Relaxed surfaces of Rh6CuAl5 (Cmmm)

Miller indices refer to the conventional cell with roughly a = 4.2 Å, b = 12.6 Å, c = 5.9 Å. A slab's termination, or an adsorbate's site, needn't be the most stable one. Unless it was free, the lattice is the bulk crystal's, which may come from another functional.

A (132) slab with O added as an adsorbate (Al20Cu4ORh24), relaxed in RPBE with the first 24 atoms held:
49
Lattice="9.0369 0 0 3.0108 8.5278 0 0 0 20.7874" pbc="T T F"
Cu 1.511 3.205 5.848
Al 4.442 3.207 5.921
Al 4.523 7.438 5.946
Al 10.542 7.506 5.936
Rh 3.012 1.021 6.038
Rh 9.046 1.026 6.028
Rh 6.02 1.099 5.998
Al 7.602 3.236 5.969
Rh 5.99 5.295 5.983
Rh 3.009 5.385 6.018
Rh 9.069 5.413 5.99
Al 7.522 7.44 5.982
Al 10.515 5.323 8.045
Al 1.502 1.048 8.098
Al 4.527 1.074 8.075
Al 7.527 1.073 8.056
Rh 3.004 3.201 8.1
Rh 6.006 3.195 8.082
Rh 9.065 3.19 8.099
Cu 7.538 5.326 8.052
Al 4.537 5.352 8.072
Rh 2.99 7.457 8.098
Rh 6.032 7.468 8.101
Rh 9.05 7.484 8.119
Rh 3.035 1.069 10.201
Rh 6.032 1.076 10.183
Rh 9.002 1.089 10.188
Al 1.514 3.194 10.228
Al 4.505 3.198 10.207
Al 7.527 3.236 10.196
Rh 3 5.309 10.174
Rh 5.996 5.333 10.209
Rh 9.076 5.338 10.205
Al 7.512 7.431 10.21
Cu 4.507 7.466 10.219
Al 10.568 7.471 10.228
Rh 5.992 3.279 12.243
Rh 9.039 3.257 12.248
Rh 2.978 7.57 12.247
Al 1.458 1.061 12.32
Rh 3.022 3.068 12.276
Rh 9.056 7.415 12.253
Rh 6.047 7.489 12.286
Al 4.598 1.04 12.357
Al 4.483 5.402 12.412
Al 7.525 5.368 12.354
Cu 7.471 1.126 12.451
Al 10.548 5.32 12.45
O 3.012 5.086 13.463

A (132) slab with O2H added as an adsorbate (Al20Cu4HO2Rh24), relaxed in RPBE with the first 24 atoms held:
51
Lattice="9.0369 0 0 3.0108 8.5278 0 0 0 20.7874" pbc="T T F"
Cu 1.511 3.205 5.848
Al 4.442 3.207 5.921
Al 4.523 7.438 5.946
Al 10.542 7.506 5.936
Rh 3.012 1.021 6.038
Rh 9.046 1.026 6.028
Rh 6.02 1.099 5.998
Al 7.602 3.236 5.969
Rh 5.99 5.295 5.983
Rh 3.009 5.385 6.018
Rh 9.069 5.413 5.99
Al 7.522 7.44 5.982
Al 10.515 5.323 8.045
Al 1.502 1.048 8.098
Al 4.527 1.074 8.075
Al 7.527 1.073 8.056
Rh 3.004 3.201 8.1
Rh 6.006 3.195 8.082
Rh 9.065 3.19 8.099
Cu 7.538 5.326 8.052
Al 4.537 5.352 8.072
Rh 2.99 7.457 8.098
Rh 6.032 7.468 8.101
Rh 9.05 7.484 8.119
Rh 6.041 1.078 10.215
Rh 9.029 1.093 10.192
Al 1.507 3.203 10.226
Al 4.509 3.198 10.196
Al 7.541 3.22 10.183
Rh 2.996 5.328 10.154
Rh 6.02 5.32 10.168
Rh 9.051 5.334 10.179
Cu 4.51 7.486 10.233
Al 7.512 7.462 10.196
Al 10.569 7.497 10.233
Rh 3.017 1.091 10.29
Rh 6.014 3.226 12.222
Rh 3.023 3.339 12.249
Rh 9.029 7.423 12.238
Rh 9.039 3.259 12.255
Al 4.535 5.347 12.298
Al 7.563 5.307 12.328
Al 10.497 5.316 12.339
Rh 2.951 7.317 12.277
Rh 6.078 7.331 12.258
Al 4.598 1.045 12.429
Al 1.557 0.937 12.515
Cu 7.502 1.04 12.557
O 9.179 1.503 13.479
O 3.123 1.273 13.709
H 3.128 1.407 14.676

A (132) slab with O2H added as an adsorbate (Al20Cu4HO2Rh24), relaxed in RPBE with the first 24 atoms held:
51
Lattice="9.0369 0 0 3.0108 8.5278 0 0 0 20.7874" pbc="T T F"
Cu 1.511 3.205 5.848
Al 4.442 3.207 5.921
Al 4.523 7.438 5.946
Al 10.542 7.506 5.936
Rh 3.012 1.021 6.038
Rh 9.046 1.026 6.028
Rh 6.02 1.099 5.998
Al 7.602 3.236 5.969
Rh 5.99 5.295 5.983
Rh 3.009 5.385 6.018
Rh 9.069 5.413 5.99
Al 7.522 7.44 5.982
Al 10.515 5.323 8.045
Al 1.502 1.048 8.098
Al 4.527 1.074 8.075
Al 7.527 1.073 8.056
Rh 3.004 3.201 8.1
Rh 6.006 3.195 8.082
Rh 9.065 3.19 8.099
Cu 7.538 5.326 8.052
Al 4.537 5.352 8.072
Rh 2.99 7.457 8.098
Rh 6.032 7.468 8.101
Rh 9.05 7.484 8.119
Rh 3.033 1.098 10.225
Rh 6.052 1.075 10.206
Rh 9.026 1.101 10.228
Al 1.512 3.216 10.212
Al 4.501 3.206 10.219
Al 7.54 3.212 10.226
Rh 3.008 5.331 10.167
Rh 6.016 5.319 10.17
Rh 9.038 5.331 10.168
Al 7.512 7.447 10.183
Cu 4.499 7.477 10.253
Al 10.589 7.492 10.25
Rh 9.009 7.388 12.226
Al 1.538 0.839 12.321
Al 4.58 1.062 12.345
Rh 2.934 3.279 12.33
Rh 5.985 3.253 12.253
Rh 9.117 3.315 12.31
Al 7.536 5.311 12.327
Al 4.508 5.369 12.288
Al 10.527 5.375 12.283
Rh 6.112 7.43 12.269
Rh 2.955 7.38 12.375
Cu 7.404 1.079 12.578
O 1.404 2.151 13.502
O 8.308 0.035 14.034
H 9 0.607 14.416

A (132) slab with O2H added as an adsorbate (Al20Cu4HO2Rh24), relaxed in RPBE with the first 24 atoms held:
51
Lattice="9.0369 0 0 3.0108 8.5278 0 0 0 20.7874" pbc="T T F"
Cu 1.511 3.205 5.848
Al 4.442 3.207 5.921
Al 4.523 7.438 5.946
Al 10.542 7.506 5.936
Rh 3.012 1.021 6.038
Rh 9.046 1.026 6.028
Rh 6.02 1.099 5.998
Al 7.602 3.236 5.969
Rh 5.99 5.295 5.983
Rh 3.009 5.385 6.018
Rh 9.069 5.413 5.99
Al 7.522 7.44 5.982
Al 10.515 5.323 8.045
Al 1.502 1.048 8.098
Al 4.527 1.074 8.075
Al 7.527 1.073 8.056
Rh 3.004 3.201 8.1
Rh 6.006 3.195 8.082
Rh 9.065 3.19 8.099
Cu 7.538 5.326 8.052
Al 4.537 5.352 8.072
Rh 2.99 7.457 8.098
Rh 6.032 7.468 8.101
Rh 9.05 7.484 8.119
Rh 3.013 5.327 10.145
Rh 6.04 1.077 10.203
Al 1.51 3.219 10.211
Al 4.508 3.198 10.2
Al 7.557 3.197 10.223
Rh 6.032 5.314 10.165
Rh 9.028 5.336 10.165
Cu 4.521 7.478 10.222
Al 7.496 7.464 10.188
Al 10.571 7.498 10.224
Rh 3.004 1.111 10.269
Rh 9.054 1.094 10.268
Rh 6.011 3.242 12.245
Rh 8.998 7.421 12.226
Rh 2.982 3.328 12.302
Rh 9.144 3.34 12.322
Al 7.524 5.339 12.326
Al 4.556 5.351 12.261
Al 10.498 5.393 12.276
Rh 2.968 7.268 12.265
Rh 6.063 7.486 12.268
Al 4.557 1.066 12.365
Cu 7.434 1.078 12.516
Al 1.387 0.827 12.719
O 1.615 2.371 13.558
O 8.961 0.274 13.84
H 11.972 8.501 14.761
